Relaxed structures from a DFT study of interstitial He at the intrinsic stacking fault on (111) in AlP (F-43m)

They can include metastable forms, forms that only their symmetry keeps from distorting, and reference structures, such as a clean host or a free molecule. Many lattices were held, and may come from another functional. Learned potentials proposed many of the starting structures, and made any amorphous part.

A periodic cell with the fault and a point defect at one site (96 Al, 1 He and 96 P atoms), relaxed in r2SCAN:
193
Lattice="11.6084 -6.7021 0 0 13.4042 0 0 0 25.2968" pbc="T T T"
P 11.606 -6.701 2.36
P 5.802 -3.35 2.359
P 9.671 -3.35 2.359
P 3.868 0 2.36
P 7.737 0.001 2.358
P 11.607 0.002 2.36
P 1.933 3.352 2.359
P 5.802 3.351 2.359
P 9.672 3.353 2.358
P 3.867 6.703 2.357
P 7.736 6.702 2.36
P 1.933 10.055 2.358
Al 7.737 -4.467 3.148
Al 11.606 -4.467 3.148
Al 1.933 -1.116 3.148
Al 5.803 -1.116 3.148
Al 9.672 -1.116 3.147
Al 3.867 2.235 3.148
Al 7.737 2.235 3.146
Al 11.607 2.237 3.147
Al 1.933 5.586 3.147
Al 5.801 5.586 3.148
Al 9.671 5.586 3.148
Al 3.867 8.937 3.146
P 7.738 -4.466 5.518
P 1.934 -1.115 5.518
P 5.805 -1.116 5.517
P 9.674 -1.115 5.517
P -0.001 2.236 5.518
P 3.869 2.235 5.517
P 7.739 2.236 5.516
P 1.934 5.587 5.517
P 5.803 5.586 5.517
P 9.673 5.587 5.518
P 0 8.939 5.517
P 3.869 8.938 5.516
Al 9.673 -5.583 6.307
Al 3.869 -2.232 6.304
Al 7.739 -2.232 6.306
Al 1.934 1.119 6.307
Al 5.804 1.119 6.304
Al 9.674 1.119 6.304
Al 0 4.47 6.306
Al 3.869 4.469 6.306
Al 7.738 4.47 6.305
Al 1.935 7.821 6.304
Al 5.803 7.821 6.304
Al 0 11.173 6.306
P 9.675 -5.584 8.676
P 3.871 -2.233 8.673
P 7.74 -2.233 8.676
P 1.936 1.118 8.676
P 5.806 1.118 8.673
P 9.676 1.118 8.673
P 0.001 4.47 8.676
P 3.871 4.469 8.675
P 7.74 4.469 8.673
P 1.936 7.821 8.673
P 5.806 7.821 8.673
P 0.002 11.172 8.676
Al 5.805 -3.35 9.469
Al 9.675 -3.349 9.471
Al 0.001 0.001 9.473
Al 3.872 0.001 9.468
Al 7.741 0.002 9.467
Al 1.936 3.353 9.472
Al 5.806 3.352 9.469
Al 9.675 3.352 9.468
Al 0.002 6.704 9.468
Al 3.871 6.704 9.467
Al 7.739 6.703 9.468
Al 1.937 10.054 9.467
P 5.804 -3.351 11.844
P 9.675 -3.351 11.848
P 0.001 0 11.849
P 3.874 -0.001 11.843
P 7.741 0.003 11.843
P 1.936 3.351 11.848
P 5.807 3.35 11.844
P 9.674 3.35 11.843
P 0.002 6.705 11.843
P 3.871 6.705 11.843
P 7.738 6.701 11.843
P 1.938 10.053 11.843
Al 3.871 -2.234 12.639
Al 7.738 -2.232 12.631
Al 1.941 1.114 12.64
Al 5.806 1.117 12.639
Al 9.676 1.117 12.639
Al 0.001 4.474 12.64
Al 3.873 4.47 12.631
Al 7.741 4.468 12.639
Al 1.937 7.82 12.639
Al 5.806 7.819 12.639
Al 9.67 7.817 12.64
Al 0.002 11.167 12.632
P 7.717 -2.221 15.008
P 1.942 1.113 15.012
P 5.803 1.12 15.016
P 9.673 1.114 15.016
P 0.001 4.475 15.012
P 3.893 4.481 15.008
P 7.743 4.467 15.017
P 1.938 7.816 15.016
P 5.807 7.822 15.016
P 9.668 7.815 15.012
P 0.001 11.143 15.008
P 3.867 11.17 15.017
Al 9.638 -3.331 15.791
Al 3.871 -0.001 15.804
Al 7.736 0.007 15.807
Al 9.67 3.344 15.808
Al 1.972 3.372 15.791
Al 5.812 3.35 15.808
Al 0.001 6.702 15.804
Al 3.874 6.709 15.807
Al 7.74 6.701 15.805
Al 1.94 10.046 15.808
Al 5.798 10.053 15.808
Al 0 13.362 15.792
He 0.001 2.235 16.602
P 5.802 -3.351 18.177
P 9.666 -3.347 18.183
P 3.867 0 18.176
P 7.736 0.001 18.177
P 9.673 3.348 18.177
P 1.942 3.354 18.183
P 5.806 3.351 18.177
P 0 6.699 18.176
P 3.871 6.702 18.176
P 7.741 6.703 18.176
P 1.935 10.049 18.177
P -0.001 13.395 18.184
Al 7.737 -4.467 18.968
Al 5.801 -1.116 18.965
Al 9.67 -1.117 18.968
Al -0.001 2.234 19.013
Al 3.871 2.236 18.968
Al 7.738 2.233 18.967
Al 1.938 5.585 18.968
Al 5.807 5.586 18.965
Al 9.675 5.581 18.968
Al -0.001 8.932 18.965
Al 3.869 8.935 18.966
Al 1.934 12.283 18.968
P 5.803 -1.119 21.336
P 9.671 -1.116 21.339
P 3.869 2.232 21.339
P 7.737 2.233 21.337
P 11.607 2.233 21.335
P 1.933 5.585 21.338
P 5.802 5.584 21.336
P 9.67 5.583 21.339
P 3.868 8.935 21.337
P 7.736 8.934 21.339
P 1.934 12.285 21.339
P 11.607 -4.469 21.367
Al 7.737 -2.235 22.126
Al 11.607 -2.227 22.134
Al 1.939 1.112 22.134
Al 5.804 1.115 22.127
Al 9.672 1.117 22.127
Al 3.868 4.467 22.126
Al 7.736 4.466 22.127
Al 11.607 4.467 22.126
Al 1.933 7.819 22.126
Al 5.802 7.817 22.126
Al 9.666 7.814 22.134
Al 3.869 11.168 22.127
P 7.736 -2.234 24.496
P 11.606 -2.232 24.502
P 1.934 1.115 24.502
P 5.802 1.116 24.497
P 9.671 1.117 24.497
P 3.867 4.467 24.496
P 7.735 4.467 24.497
P 11.606 4.468 24.496
P 1.932 7.819 24.496
P 5.801 7.818 24.496
P 9.669 7.818 24.502
P 3.868 11.169 24.497
Al 9.67 -3.351 25.286
Al 3.869 -0.002 25.288
Al 7.737 0 25.285
Al 11.606 0.002 25.288
Al 1.933 3.351 25.286
Al 5.801 3.35 25.286
Al 9.671 3.351 25.285
Al 3.866 6.702 25.284
Al 7.734 6.7 25.288
Al 11.606 6.701 25.287
Al 1.932 10.053 25.285
Al 5.802 10.052 25.286

A periodic cell with the fault and a point defect at one site (96 Al, 1 He and 96 P atoms), relaxed in r2SCAN:
193
Lattice="11.6084 -6.7021 0 0 13.4042 0 0 0 25.2968" pbc="T T T"
P 5.804 -3.35 2.358
P 9.674 -3.351 2.357
P 0 0 2.358
P 3.869 0.001 2.358
P 7.739 0 2.357
P 1.935 3.351 2.358
P 5.804 3.351 2.359
P 9.673 3.351 2.357
P 0 6.702 2.358
P 3.87 6.702 2.357
P 7.739 6.702 2.357
P 1.935 10.054 2.357
Al 7.739 -4.468 3.145
Al 1.935 -1.117 3.147
Al 5.804 -1.116 3.147
Al 9.673 -1.117 3.146
Al 0 2.234 3.147
Al 3.869 2.234 3.149
Al 7.739 2.234 3.147
Al 1.935 5.585 3.147
Al 5.804 5.585 3.147
Al 9.673 5.585 3.146
Al 0 8.937 3.145
Al 3.869 8.936 3.146
P 7.739 -4.468 5.514
P 1.935 -1.116 5.518
P 5.804 -1.116 5.518
P 9.674 -1.117 5.516
P 0 2.234 5.518
P 3.869 2.234 5.52
P 7.738 2.234 5.518
P 1.935 5.585 5.518
P 5.804 5.585 5.518
P 9.673 5.585 5.516
P 0 8.936 5.514
P 3.87 8.937 5.516
Al 9.673 -5.585 6.304
Al 3.869 -2.234 6.306
Al 7.739 -2.234 6.304
Al 1.934 1.117 6.308
Al 5.804 1.117 6.309
Al 9.674 1.118 6.304
Al 0 4.469 6.306
Al 3.87 4.468 6.309
Al 7.739 4.469 6.306
Al 1.934 7.82 6.304
Al 5.805 7.82 6.304
Al 0 11.17 6.304
P 9.671 -5.585 8.673
P 3.869 -2.234 8.676
P 7.739 -2.236 8.673
P 1.934 1.117 8.679
P 5.803 1.117 8.68
P 9.676 1.117 8.673
P -0.001 4.468 8.676
P 3.869 4.468 8.68
P 7.739 4.468 8.676
P 1.933 7.82 8.673
P 5.805 7.821 8.673
P -0.001 11.168 8.673
Al 5.804 -3.35 9.471
Al 9.673 -3.352 9.47
Al 3.869 -0.002 9.476
Al 7.742 -0.002 9.463
Al 1.932 3.352 9.476
Al 5.806 3.352 9.477
Al 9.673 3.35 9.47
Al 0 6.702 9.471
Al 3.869 6.706 9.463
Al 7.738 6.702 9.47
Al 11.605 6.7 9.463
Al 1.934 10.054 9.47
P 9.675 -3.355 11.847
P 5.805 -3.348 11.848
P 7.759 -0.013 11.838
P 9.671 3.347 11.847
P 0.003 6.702 11.848
P 3.868 6.727 11.838
P 7.733 6.702 11.847
P 11.586 6.689 11.838
P 1.931 10.057 11.847
P 3.868 0 11.852
P 1.933 3.351 11.852
P 5.804 3.351 11.852
Al 3.868 -2.233 12.64
Al 7.743 -2.24 12.644
Al 1.898 1.097 12.633
Al 5.837 1.097 12.633
Al 9.68 1.115 12.644
Al 0 4.467 12.64
Al 3.868 4.507 12.633
Al 7.737 4.467 12.64
Al 11.602 4.462 12.644
Al 1.931 7.826 12.645
Al 5.806 7.826 12.644
Al 9.665 7.817 12.644
He 3.872 2.235 13.678
P 7.741 -2.238 15.021
P 11.605 -2.233 15.018
P 1.907 1.102 15.025
P 5.83 1.101 15.026
P 9.677 1.115 15.021
P 3.868 4.5 15.026
P 7.74 4.469 15.018
P 11.603 4.465 15.021
P 1.932 7.824 15.021
P 5.803 7.824 15.021
P 9.668 7.817 15.02
P 3.868 11.168 15.018
Al 9.674 -3.354 15.808
Al 5.804 -3.349 15.809
Al 3.868 -0.002 15.803
Al 7.752 -0.009 15.82
Al 9.671 3.348 15.808
Al 1.932 3.352 15.803
Al 5.805 3.352 15.804
Al 0.002 6.701 15.809
Al 3.868 6.719 15.82
Al 7.735 6.702 15.808
Al 11.593 6.694 15.819
Al 1.932 10.056 15.808
P 5.803 -3.35 18.179
P 9.673 -3.352 18.178
P 3.868 0 18.174
P 7.742 -0.003 18.187
P 1.934 3.351 18.174
P 5.803 3.351 18.175
P 9.672 3.35 18.178
P -0.001 6.702 18.179
P 3.868 6.708 18.187
P 7.737 6.701 18.178
P 11.603 6.7 18.186
P 1.933 10.054 18.178
Al 7.738 -4.469 18.967
Al 1.934 -1.116 18.967
Al 5.803 -1.117 18.967
Al 9.676 -1.12 18.972
Al -0.001 2.234 18.967
Al 3.868 2.234 18.964
Al 7.737 2.234 18.967
Al 11.607 2.234 18.967
Al 1.934 5.585 18.967
Al 5.803 5.585 18.967
Al 9.669 5.583 18.971
Al 3.868 8.941 18.972
P 7.738 -4.468 21.337
P 1.934 -1.117 21.337
P 5.802 -1.117 21.337
P 9.674 -1.118 21.34
P -0.001 2.234 21.337
P 3.868 2.234 21.334
P 7.738 2.234 21.337
P 1.934 5.584 21.337
P 5.803 5.584 21.337
P 9.671 5.584 21.34
P -0.001 8.936 21.337
P 3.868 8.938 21.34
Al 9.673 -5.585 22.126
Al 3.868 -2.233 22.128
Al 7.737 -2.234 22.126
Al 1.934 1.117 22.125
Al 5.803 1.117 22.125
Al 9.673 1.117 22.126
Al 0 4.467 22.128
Al 3.869 4.467 22.125
Al 7.737 4.467 22.128
Al 1.933 7.819 22.126
Al 5.803 7.819 22.126
Al -0.001 11.17 22.126
P 9.673 -5.585 24.496
P 3.869 -2.234 24.497
P 7.738 -2.234 24.496
P 1.934 1.117 24.495
P 5.803 1.117 24.495
P 9.673 1.117 24.496
P 0 4.468 24.497
P 3.869 4.467 24.495
P 7.738 4.467 24.497
P 1.934 7.819 24.496
P 5.804 7.819 24.496
P -0.001 11.17 24.496
Al 5.804 -3.351 25.285
Al 9.673 -3.351 25.284
Al 0 0 25.285
Al 3.869 0 25.285
Al 7.738 0 25.284
Al 1.935 3.35 25.285
Al 5.803 3.35 25.286
Al 9.673 3.351 25.284
Al 0 6.702 25.285
Al 3.869 6.701 25.284
Al 7.738 6.702 25.284
Al 1.934 10.053 25.284

A periodic cell with the fault and a point defect at one site (96 Al, 1 He and 96 P atoms), relaxed in r2SCAN:
193
Lattice="11.6084 -6.7021 0 0 13.4042 0 0 0 25.2968" pbc="T T T"
P 9.667 -3.354 2.357
P 3.863 -0.003 2.357
P 7.732 -0.002 2.356
P 11.602 -0.003 2.358
P 1.929 3.348 2.358
P 5.797 3.348 2.358
P 9.667 3.348 2.357
P 3.863 6.698 2.356
P 7.733 6.698 2.358
P 11.603 6.7 2.357
P 1.929 10.05 2.357
P 5.798 10.05 2.358
Al 11.602 -4.471 3.147
Al 5.798 -1.12 3.146
Al 9.666 -1.119 3.144
Al 3.863 2.231 3.149
Al 7.733 2.231 3.147
Al 11.602 2.231 3.146
Al 1.929 5.581 3.147
Al 5.798 5.581 3.147
Al 9.669 5.583 3.145
Al 3.863 8.931 3.144
Al 7.733 8.933 3.146
Al 1.929 12.284 3.146
P 11.602 -4.472 5.517
P 5.798 -1.12 5.517
P 9.664 -1.119 5.514
P 3.863 2.23 5.52
P 7.732 2.231 5.517
P 11.602 2.23 5.516
P 1.929 5.581 5.517
P 5.798 5.581 5.517
P 9.671 5.583 5.514
P 3.863 8.929 5.514
P 7.733 8.932 5.517
P 1.929 12.284 5.516
Al 7.731 -2.238 6.305
Al 11.598 -2.236 6.298
Al 1.928 1.113 6.311
Al 5.799 1.113 6.31
Al 9.667 1.115 6.306
Al 3.863 4.465 6.311
Al 7.737 4.466 6.299
Al 11.604 4.464 6.306
Al 1.928 7.815 6.306
Al 5.799 7.814 6.306
Al 9.668 7.816 6.306
Al 3.863 11.162 6.298
P 7.729 -2.238 8.676
P 11.581 -2.227 8.667
P 1.928 1.112 8.679
P 5.799 1.113 8.679
P 9.666 1.116 8.676
P 3.863 4.464 8.679
P 7.753 4.476 8.667
P 11.606 4.464 8.677
P 1.926 7.811 8.676
P 5.8 7.812 8.676
P 9.669 7.818 8.676
P 3.863 11.142 8.666
Al 9.66 -3.355 9.474
Al 3.863 -0.043 9.463
Al 7.732 -0.004 9.47
Al 11.598 0.001 9.474
Al 9.674 3.348 9.474
Al 1.895 3.366 9.463
Al 5.831 3.366 9.463
Al 3.863 6.697 9.47
Al 7.737 6.703 9.474
Al 11.603 6.698 9.471
Al 1.926 10.042 9.474
Al 5.801 10.043 9.474
He 3.864 2.23 10.503
P 7.734 -0.005 11.848
P 3.863 6.7 11.848
P 11.6 6.697 11.849
P 1.927 10.044 11.85
P 9.662 -3.354 11.85
P 3.863 -0.036 11.855
P 11.598 -0.002 11.851
P 9.671 3.348 11.85
P 1.9 3.363 11.855
P 5.825 3.363 11.856
P 7.736 6.7 11.851
P 5.798 10.044 11.85
Al 7.729 -2.238 12.645
Al 1.926 1.112 12.638
Al 5.8 1.112 12.638
Al 9.666 1.115 12.644
Al 3.863 4.465 12.639
Al 11.605 4.463 12.644
Al 1.926 7.812 12.645
Al 5.799 7.812 12.644
Al 9.669 7.818 12.645
Al 11.587 -2.23 12.656
Al 7.747 4.472 12.657
Al 3.862 11.149 12.656
P 7.732 -2.237 15.021
P 11.599 -2.235 15.029
P 1.929 1.114 15.016
P 5.798 1.114 15.016
P 9.667 1.115 15.021
P 3.864 4.464 15.017
P 7.738 4.468 15.03
P 11.605 4.465 15.021
P 1.928 7.814 15.021
P 5.799 7.815 15.021
P 9.669 7.817 15.022
P 3.864 11.162 15.029
Al 9.665 -3.354 15.812
Al 3.864 -0.003 15.805
Al 7.732 -0.002 15.807
Al 11.602 -0.001 15.812
Al 1.929 3.348 15.805
Al 5.799 3.348 15.806
Al 9.671 3.348 15.812
Al 3.864 6.697 15.807
Al 7.735 6.702 15.812
Al 11.605 6.7 15.808
Al 1.928 10.048 15.812
Al 5.8 10.048 15.812
P 9.667 -3.353 18.181
P 3.864 -0.002 18.175
P 7.733 -0.002 18.177
P 11.603 -0.001 18.181
P 1.929 3.349 18.176
P 5.799 3.349 18.176
P 9.67 3.349 18.181
P 3.864 6.699 18.177
P 7.734 6.701 18.181
P 11.604 6.7 18.177
P 1.929 10.05 18.181
P 5.8 10.05 18.181
Al 11.604 -4.47 18.966
Al 5.799 -1.119 18.966
Al 9.668 -1.118 18.967
Al 3.864 2.232 18.965
Al 7.733 2.232 18.966
Al 11.603 2.232 18.971
Al 1.93 5.582 18.966
Al 5.799 5.583 18.966
Al 9.669 5.583 18.967
Al 3.865 8.933 18.967
Al 7.734 8.934 18.971
Al 1.93 12.285 18.966
P 11.604 -4.47 21.337
P 5.799 -1.119 21.336
P 9.668 -1.118 21.337
P 3.864 2.232 21.335
P 7.733 2.232 21.336
P 11.603 2.232 21.339
P 1.93 5.583 21.336
P 5.799 5.583 21.336
P 9.669 5.583 21.337
P 3.864 8.934 21.337
P 7.734 8.934 21.34
P 1.93 12.285 21.336
Al 7.733 -2.235 22.126
Al 11.603 -2.236 22.125
Al 1.93 1.115 22.125
Al 5.799 1.115 22.125
Al 9.668 1.115 22.126
Al 3.865 4.466 22.125
Al 7.734 4.466 22.125
Al 11.604 4.467 22.126
Al 1.93 7.817 22.126
Al 5.799 7.817 22.126
Al 9.669 7.817 22.126
Al 3.865 11.168 22.125
P 7.733 -2.236 24.496
P 11.603 -2.236 24.495
P 1.93 1.115 24.495
P 5.798 1.115 24.495
P 9.668 1.115 24.496
P 3.864 4.465 24.495
P 7.733 4.466 24.495
P 11.603 4.466 24.496
P 1.93 7.816 24.496
P 5.799 7.816 24.496
P 9.669 7.817 24.496
P 3.865 11.167 24.495
Al 9.668 -3.353 25.284
Al 3.864 -0.003 25.284
Al 7.733 -0.002 25.284
Al 11.603 -0.002 25.285
Al 1.929 3.348 25.284
Al 5.799 3.348 25.285
Al 9.668 3.349 25.284
Al 3.864 6.699 25.283
Al 7.734 6.699 25.284
Al 11.604 6.7 25.284
Al 1.93 10.05 25.284
Al 5.799 10.05 25.285

A periodic cell with the fault and a point defect at one site (96 Al, 1 He and 96 P atoms), relaxed in r2SCAN:
193
Lattice="11.6084 -6.7021 0 0 13.4042 0 0 0 25.2968" pbc="T T T"
He 1.932 1.116 1.569
P 9.668 -3.35 2.358
P 3.911 -0.025 2.376
P 7.747 -0.003 2.357
P 11.605 0.008 2.358
P 9.666 3.344 2.358
P 1.933 3.4 2.376
P 5.806 3.352 2.358
P 3.871 6.71 2.358
P 7.728 6.699 2.358
P 11.564 6.677 2.377
P 1.933 10.049 2.358
P 5.809 10.046 2.359
Al 9.678 -1.116 3.149
Al 7.736 2.228 3.149
Al 11.603 2.238 3.149
Al 5.797 5.585 3.149
Al 3.871 8.94 3.149
Al 7.739 8.93 3.149
Al 11.597 -4.463 3.157
Al 5.831 -1.133 3.161
Al 3.877 2.239 3.157
Al 1.934 5.617 3.16
Al 9.644 5.569 3.161
Al 1.933 12.276 3.157
P 11.604 -4.466 5.525
P 5.809 -1.12 5.528
P 9.673 -1.117 5.52
P 3.869 2.236 5.525
P 7.737 2.233 5.52
P 11.606 2.236 5.52
P 1.933 5.593 5.528
P 5.801 5.585 5.52
P 9.665 5.582 5.529
P 3.868 8.938 5.52
P 7.738 8.935 5.52
P 1.933 12.286 5.525
Al 3.87 -2.234 6.311
Al 7.742 -2.236 6.314
Al 1.933 1.118 6.309
Al 5.804 1.116 6.311
Al 9.673 1.118 6.308
Al -0.001 4.471 6.311
Al 3.867 4.471 6.311
Al 7.733 4.466 6.314
Al 11.605 4.468 6.311
Al 1.933 7.825 6.314
Al 5.802 7.82 6.309
Al 9.67 7.818 6.311
P 9.671 -5.584 8.68
P 3.869 -2.233 8.68
P 7.74 -2.234 8.682
P 11.607 -2.232 8.68
P 1.933 1.118 8.679
P 5.804 1.117 8.68
P 9.673 1.118 8.678
P 3.868 4.47 8.68
P 7.735 4.468 8.682
P 11.606 4.469 8.68
P 1.933 7.823 8.682
P 5.803 7.821 8.678
Al 11.607 -6.701 9.474
Al 5.803 -3.35 9.475
Al 9.674 -3.351 9.476
Al 3.868 0.001 9.473
Al 7.739 0.001 9.474
Al 1.933 3.352 9.473
Al 5.802 3.351 9.476
Al 9.672 3.352 9.474
Al -0.001 6.704 9.474
Al 3.868 6.704 9.473
Al 7.737 6.703 9.474
Al 1.933 10.056 9.475
P 11.607 -6.701 11.85
P 3.868 0.002 11.849
P 7.739 0.002 11.849
P 1.934 3.353 11.849
P 9.673 3.352 11.849
P 3.869 6.704 11.849
P 7.737 6.704 11.85
P 5.803 -3.35 11.85
P 9.673 -3.35 11.851
P 5.803 3.352 11.851
P -0.001 6.704 11.85
P 1.934 10.056 11.851
Al 9.672 -5.584 12.642
Al 3.869 -2.232 12.643
Al 7.738 -2.232 12.642
Al 1.934 1.119 12.642
Al 5.803 1.118 12.642
Al 9.673 1.118 12.643
Al -0.001 4.47 12.643
Al 3.868 4.47 12.642
Al 7.738 4.47 12.642
Al 11.607 4.47 12.643
Al 1.934 7.821 12.642
Al 5.803 7.821 12.643
P 9.673 -5.584 15.018
P 3.869 -2.233 15.018
P 7.738 -2.233 15.018
P 1.934 1.118 15.018
P 5.804 1.118 15.018
P 9.674 1.118 15.019
P 0 4.469 15.018
P 3.869 4.469 15.018
P 7.739 4.469 15.018
P 1.934 7.819 15.018
P 5.804 7.82 15.019
P -0.001 11.171 15.018
Al 5.804 -3.35 15.806
Al 9.672 -3.35 15.803
Al -0.001 0.001 15.805
Al 3.869 0.001 15.805
Al 7.739 0.001 15.806
Al 1.935 3.352 15.805
Al 5.805 3.352 15.803
Al 9.674 3.352 15.806
Al 0 6.703 15.806
Al 3.869 6.703 15.806
Al 7.739 6.703 15.806
Al 1.934 10.053 15.803
P 5.804 -3.351 18.175
P 9.671 -3.35 18.172
P 0 0 18.174
P 3.87 0 18.173
P 7.739 0 18.175
P 1.935 3.351 18.173
P 5.807 3.352 18.172
P 9.675 3.351 18.175
P 0 6.702 18.175
P 3.87 6.702 18.175
P 7.74 6.703 18.175
P 1.935 10.05 18.171
Al 7.739 -4.468 18.963
Al 11.606 -4.467 18.958
Al 5.804 -1.117 18.963
Al 9.673 -1.117 18.963
Al 3.873 2.235 18.957
Al 7.74 2.234 18.963
Al 1.935 5.585 18.963
Al 5.805 5.585 18.963
Al 9.674 5.585 18.963
Al 0.001 8.936 18.963
Al 3.87 8.935 18.963
Al 1.935 12.284 18.957
P 7.738 -4.468 21.333
P 11.604 -4.466 21.325
P 5.805 -1.118 21.334
P 9.673 -1.117 21.333
P 3.875 2.236 21.325
P 7.741 2.234 21.333
P 1.935 5.584 21.333
P 5.806 5.585 21.333
P 9.674 5.584 21.334
P 0.001 8.934 21.333
P 3.87 8.934 21.333
P 1.935 12.281 21.325
Al 9.673 -5.586 22.121
Al 7.739 -2.235 22.123
Al 1.935 1.117 22.091
Al 5.806 1.117 22.12
Al 9.675 1.116 22.123
Al 0 4.468 22.121
Al 3.871 4.468 22.121
Al 7.739 4.467 22.123
Al 1.935 7.818 22.123
Al 5.805 7.818 22.123
Al 0 11.169 22.12
Al 3.87 11.168 22.12
P 1.935 1.116 24.443
P 7.739 -2.236 24.494
P 11.605 -2.231 24.491
P 5.809 1.117 24.491
P 9.674 1.116 24.493
P 3.873 4.471 24.491
P 7.738 4.466 24.493
P 11.607 4.463 24.491
P 1.935 7.819 24.493
P 5.804 7.818 24.493
P 9.668 7.819 24.491
P 3.872 11.164 24.491
Al 5.806 -3.353 25.285
Al 9.674 -3.352 25.284
Al 3.879 -0.007 25.276
Al 7.741 -0.002 25.283
Al 5.804 3.35 25.284
Al 9.671 3.349 25.284
Al 1.934 3.362 25.276
Al 0 6.704 25.284
Al 3.869 6.704 25.283
Al 7.736 6.7 25.284
Al 11.598 6.696 25.277
Al 1.935 10.052 25.283

A periodic cell with the fault and a point defect at one site (96 Al, 1 He and 96 P atoms), relaxed in r2SCAN:
193
Lattice="11.6084 -6.7021 0 0 13.4042 0 0 0 25.2968" pbc="T T T"
He 3.87 2.237 0.778
P 9.671 -3.349 2.358
P 0.001 0.002 2.358
P 3.868 -0.008 2.365
P 7.735 0.002 2.357
P 11.605 0.002 2.359
P 1.926 3.356 2.364
P 5.81 3.356 2.365
P 9.674 3.352 2.358
P 3.868 6.701 2.357
P 7.74 6.704 2.358
P 1.933 10.051 2.358
P 5.803 10.052 2.359
Al 7.738 -4.467 3.148
Al 11.605 -4.465 3.15
Al 9.669 -1.115 3.147
Al 7.739 2.237 3.149
Al 11.607 2.235 3.148
Al 1.931 5.587 3.149
Al 5.806 5.587 3.15
Al 9.675 5.587 3.146
Al 3.868 8.934 3.146
Al 1.935 12.285 3.15
Al 5.802 -1.119 3.15
Al 3.868 2.235 3.195
P 11.605 -4.471 5.521
P 5.804 -1.12 5.521
P 9.672 -1.119 5.518
P 3.867 2.233 5.549
P 7.738 2.232 5.52
P 11.606 2.232 5.518
P 1.932 5.585 5.52
P 5.802 5.586 5.521
P 9.671 5.583 5.518
P 3.867 8.935 5.518
P 7.737 8.934 5.519
P 1.931 12.284 5.52
Al 7.738 -2.236 6.309
Al 11.606 -2.236 6.308
Al 1.926 1.111 6.315
Al 5.809 1.112 6.315
Al 9.672 1.114 6.308
Al 3.867 4.474 6.315
Al 7.736 4.466 6.308
Al 11.605 4.466 6.308
Al 1.933 7.819 6.308
Al 5.802 7.819 6.309
Al 9.671 7.816 6.309
Al 3.867 11.169 6.308
P 7.738 -2.237 8.679
P 11.606 -2.237 8.678
P 1.931 1.113 8.683
P 5.804 1.113 8.683
P 9.672 1.113 8.678
P 3.867 4.467 8.683
P 7.737 4.465 8.678
P 11.605 4.465 8.678
P 1.932 7.817 8.678
P 5.802 7.817 8.678
P 9.671 7.815 8.678
P 3.868 11.167 8.678
Al 9.672 -3.355 9.473
Al 3.868 -0.004 9.473
Al 7.739 -0.004 9.475
Al 11.607 -0.003 9.473
Al 1.932 3.348 9.474
Al 5.803 3.348 9.474
Al 9.671 3.348 9.473
Al 3.867 6.702 9.475
Al 7.736 6.699 9.473
Al 11.604 6.698 9.475
Al 1.932 10.051 9.473
Al 5.802 10.051 9.474
P 9.673 -3.354 11.849
P 3.869 -0.002 11.849
P 1.934 3.349 11.849
P 5.803 3.349 11.85
P 9.672 3.348 11.849
P -0.001 6.7 11.849
P 7.737 6.7 11.849
P 1.934 10.051 11.849
P 5.803 10.051 11.85
P 7.739 -0.003 11.85
P 3.868 6.701 11.85
P 11.607 6.699 11.851
Al 7.739 -2.237 12.643
Al 1.934 1.115 12.642
Al 5.804 1.115 12.642
Al 9.673 1.115 12.642
Al -0.001 4.466 12.642
Al 3.868 4.466 12.642
Al 7.738 4.466 12.643
Al 11.607 4.465 12.642
Al 1.933 7.817 12.642
Al 5.803 7.817 12.643
Al 9.672 7.817 12.642
Al 3.868 11.168 12.643
P 9.675 -5.585 15.018
P 3.87 -2.235 15.019
P 7.74 -2.235 15.019
P 1.936 1.117 15.018
P 5.805 1.117 15.018
P 9.675 1.117 15.018
P 0.001 4.468 15.019
P 3.87 4.467 15.018
P 7.74 4.468 15.019
P 1.935 7.819 15.018
P 5.805 7.819 15.018
P 0.001 11.17 15.018
Al 5.805 -3.352 15.806
Al 9.675 -3.351 15.805
Al 0.001 0 15.804
Al 3.87 0 15.805
Al 7.74 0 15.804
Al 1.936 3.351 15.806
Al 5.805 3.35 15.806
Al 9.675 3.351 15.805
Al 0.001 6.702 15.805
Al 3.87 6.701 15.804
Al 7.74 6.702 15.805
Al 1.936 10.053 15.805
P 5.806 -3.35 18.175
P 9.675 -3.349 18.174
P 0.003 0.002 18.173
P 3.871 0.002 18.175
P 7.74 0.002 18.173
P 1.937 3.352 18.175
P 5.806 3.352 18.175
P 9.676 3.353 18.174
P 0.001 6.704 18.175
P 3.871 6.702 18.173
P 7.741 6.704 18.174
P 1.937 10.054 18.174
Al 7.741 -4.467 18.963
Al 1.937 -1.116 18.962
Al 5.806 -1.116 18.962
Al 9.674 -1.115 18.961
Al 0.002 2.236 18.962
Al 3.871 2.235 18.966
Al 7.741 2.236 18.962
Al 1.936 5.586 18.962
Al 5.807 5.587 18.962
Al 9.677 5.588 18.961
Al 0.002 8.938 18.963
Al 3.871 8.936 18.961
P 7.741 -4.465 21.333
P 1.937 -1.115 21.332
P 5.806 -1.116 21.332
P 9.672 -1.112 21.33
P 0.001 2.238 21.331
P 3.872 2.236 21.336
P 7.742 2.238 21.332
P 1.936 5.588 21.331
P 5.807 5.588 21.331
P 9.679 5.59 21.331
P 0.002 8.939 21.333
P 3.871 8.935 21.331
Al 9.676 -5.581 22.122
Al 3.871 -2.236 22.114
Al 7.74 -2.232 22.123
Al 11.606 -2.229 22.114
Al 1.934 1.118 22.122
Al 5.809 1.118 22.122
Al 9.676 1.121 22.122
Al 3.871 4.473 22.122
Al 7.745 4.473 22.114
Al 1.935 7.821 22.122
Al 5.807 7.821 22.122
Al 0.003 11.173 22.123
P 9.675 -5.58 24.493
P 7.736 -2.232 24.494
P 11.585 -2.218 24.484
P 1.928 1.115 24.488
P 5.811 1.115 24.488
P 9.673 1.122 24.493
P 3.869 4.478 24.488
P 7.761 4.483 24.485
P 1.933 7.819 24.493
P 5.806 7.819 24.493
P 3.87 11.145 24.484
P 0.003 11.172 24.493
Al 9.666 -3.349 25.285
Al -0.001 0.002 25.283
Al 3.869 -0.041 25.269
Al 7.74 0.002 25.282
Al 11.605 0.009 25.286
Al 1.897 3.374 25.269
Al 5.84 3.374 25.27
Al 9.682 3.353 25.285
Al 3.87 6.705 25.281
Al 7.743 6.712 25.285
Al 1.93 10.048 25.285
Al 5.809 10.049 25.286
